Relaxed surfaces of Si3Fe2Be2Ru (P4/mmm)

Miller indices refer to the conventional cell with roughly a = 2.9 Å, c = 10.1 Å. A slab's termination, or an adsorbate's site, needn't be the most stable one. Unless it was free, the lattice is the bulk crystal's, which may come from another functional.

A (110) slab (12 Be, 12 Fe, 6 Ru and 18 Si atoms), relaxed in r2SCAN:
48
Lattice="4.0217 0 0 0 10.2124 0 0 0 24.4742" pbc="T T F"
Si 2.011 3.565 7.123
Si 2.011 6.648 7.123
Si 0 0 7.23
Be 0 2.381 7.174
Ru 0 5.106 7.192
Be 0 7.831 7.174
Fe 2.011 1.252 7.357
Fe 2.011 8.961 7.357
Be 2.011 2.381 9.221
Si 0 3.673 9.163
Ru 2.011 5.106 9.193
Si 0 6.54 9.163
Be 2.011 7.831 9.221
Si 2.011 0 9.303
Fe 0 1.347 9.262
Fe 0 8.866 9.262
Si 0 0 11.242
Fe 2.011 1.343 11.246
Be 0 2.391 11.219
Si 2.011 3.654 11.223
Ru 0 5.106 11.225
Si 2.011 6.558 11.223
Be 0 7.821 11.219
Fe 2.011 8.87 11.246
Si 2.011 0 13.233
Fe 0 1.343 13.228
Ru 2.011 5.106 13.249
Fe 0 8.87 13.228
Be 2.011 2.391 13.255
Si 0 3.654 13.251
Si 0 6.558 13.251
Be 2.011 7.821 13.255
Si 0 0 15.171
Fe 2.011 1.347 15.212
Fe 2.011 8.866 15.212
Be 0 2.381 15.253
Si 2.011 3.673 15.311
Ru 0 5.106 15.282
Si 2.011 6.54 15.311
Be 0 7.831 15.253
Fe 0 1.252 17.117
Fe 0 8.961 17.117
Si 2.011 0 17.244
Be 2.011 2.381 17.3
Ru 2.011 5.106 17.282
Be 2.011 7.831 17.3
Si 0 3.565 17.351
Si 0 6.648 17.351

A (111) slab (24 Be, 24 Fe, 12 Ru and 36 Si atoms), relaxed in r2SCAN:
96
Lattice="8.0433 0 0 2.0108 10.4084 0 0 0 26.2577" pbc="T T F"
Ru 8.045 5.329 7.209
Si 1.96 6.564 7.525
Si 6.086 6.565 7.526
Be 8.044 7.753 7.754
Be 4.024 7.89 7.754
Fe 2.032 8.786 8.09
Fe 6.012 8.786 8.091
Si 4.013 10.104 8.217
Si 8.052 10.056 8.237
Fe 4.028 0.805 8.608
Fe 8.038 0.846 8.57
Be 1.992 1.995 8.637
Be 6.05 1.98 8.638
Si 8.038 3.244 8.572
Si 4.025 3.109 8.8
Ru 2.06 4.669 9.14
Ru 5.982 4.673 9.142
Si 4.02 6.038 9.439
Si 8.043 6.053 9.436
Be 2.027 7.327 9.737
Be 6.015 7.324 9.737
Fe 4.021 8.335 9.961
Fe 8.044 8.332 9.965
Si 6.03 9.636 10.275
Si 2.013 9.651 10.261
Fe 2.005 0.558 10.485
Fe 6.039 0.559 10.485
Be 8.043 1.609 10.606
Be 4.023 1.576 10.654
Si 2.002 2.822 10.848
Si 6.042 2.822 10.847
Ru 4.022 4.203 11.135
Ru 8.043 4.222 11.118
Si 2.009 5.644 11.38
Si 6.034 5.644 11.382
Be 4.02 6.915 11.661
Be 8.044 6.907 11.661
Fe 2.011 7.931 11.89
Fe 6.032 7.93 11.892
Si 4.018 9.255 12.161
Si 8.047 9.252 12.162
Fe 4.021 0.155 12.435
Fe 8.043 0.155 12.429
Be 2.01 1.19 12.627
Be 6.033 1.188 12.629
Si 4.022 2.423 12.873
Si 8.043 2.42 12.858
Ru 2.002 3.844 13.129
Ru 6.041 3.845 13.129
Si 4.021 5.266 13.385
Si 8.044 5.27 13.4
Be 2.01 6.501 13.629
Be 6.034 6.5 13.63
Fe 4.022 7.534 13.823
Fe 8.043 7.534 13.829
Si 2.007 8.846 14.095
Si 6.036 8.842 14.097
Fe 4.022 10.167 14.365
Fe 8.043 10.166 14.368
Be 4.023 0.774 14.597
Be 8.042 0.782 14.597
Si 2.009 2.045 14.876
Si 6.034 2.045 14.878
Ru 4.021 3.486 15.123
Ru 8.044 3.467 15.14
Si 2.001 4.867 15.411
Si 6.041 4.867 15.41
Be 4.021 6.113 15.604
Be 8.044 6.08 15.651
Fe 2.004 7.13 15.773
Fe 6.039 7.131 15.773
Si 8.041 8.447 15.997
Si 4.024 8.461 15.982
Fe 2.01 9.766 16.292
Fe 6.033 9.763 16.297
Be 2.028 0.365 16.52
Be 6.016 0.362 16.521
Si 8.043 1.636 16.822
Si 4.023 1.651 16.819
Ru 2.061 3.016 17.115
Ru 5.983 3.02 17.117
Si 4.018 4.58 17.458
Be 1.993 5.709 17.619
Be 6.051 5.694 17.621
Fe 4.016 6.884 17.649
Si 8.048 4.445 17.685
Fe 8.049 6.843 17.688
Si 2.002 8.042 18.021
Si 6.041 7.993 18.04
Fe 4.042 9.311 18.166
Fe 8.022 9.312 18.168
Be 6.031 10.207 18.504
Be 2.011 10.344 18.504
Si 1.958 1.124 18.731
Si 6.083 1.125 18.733
Ru 8.042 2.36 19.048

A (112) slab (12 Be, 12 Fe, 6 Ru and 18 Si atoms), relaxed in r2SCAN:
48
Lattice="4.0217 0 0 0 10.9757 0 0 0 26.4382" pbc="T T F"
Si 0 5.645 7.348
Be 2.011 6.819 7.68
Fe 0 7.676 8.254
Ru 0 3.547 8.511
Si 2.011 8.885 8.583
Si 2.011 4.66 8.989
Fe 0 9.884 9.199
Be 2.011 0.03 9.45
Si 0 1.195 9.62
Be 0 5.851 9.613
Fe 2.011 6.813 9.967
Ru 2.011 2.538 10.345
Si 0 8.032 10.563
Si 0 3.874 10.88
Fe 2.011 9.292 11.002
Be 0 10.298 11.345
Be 2.011 5.092 11.358
Si 2.011 0.47 11.775
Fe 0 6.05 11.801
Ru 0 1.787 12.251
Si 2.011 7.302 12.31
Si 2.011 3.143 12.726
Fe 0 8.543 12.837
Be 0 4.319 13.227
Be 2.011 9.528 13.212
Fe 2.011 5.303 13.602
Si 0 10.704 13.713
Si 0 6.544 14.128
Ru 2.011 1.084 14.187
Fe 2.011 7.797 14.638
Si 0 2.4 14.663
Be 2.011 3.548 15.093
Be 0 8.755 15.08
Fe 0 4.554 15.436
Si 2.011 9.973 15.558
Si 2.011 5.815 15.875
Ru 0 0.333 16.093
Fe 0 7.034 16.471
Si 2.011 1.676 16.818
Be 2.011 7.996 16.825
Be 0 2.841 16.988
Fe 2.011 3.963 17.239
Si 0 9.186 17.449
Si 0 4.962 17.855
Ru 2.011 10.299 17.927
Fe 2.011 6.171 18.184
Be 0 7.028 18.759
Si 2.011 8.202 19.09
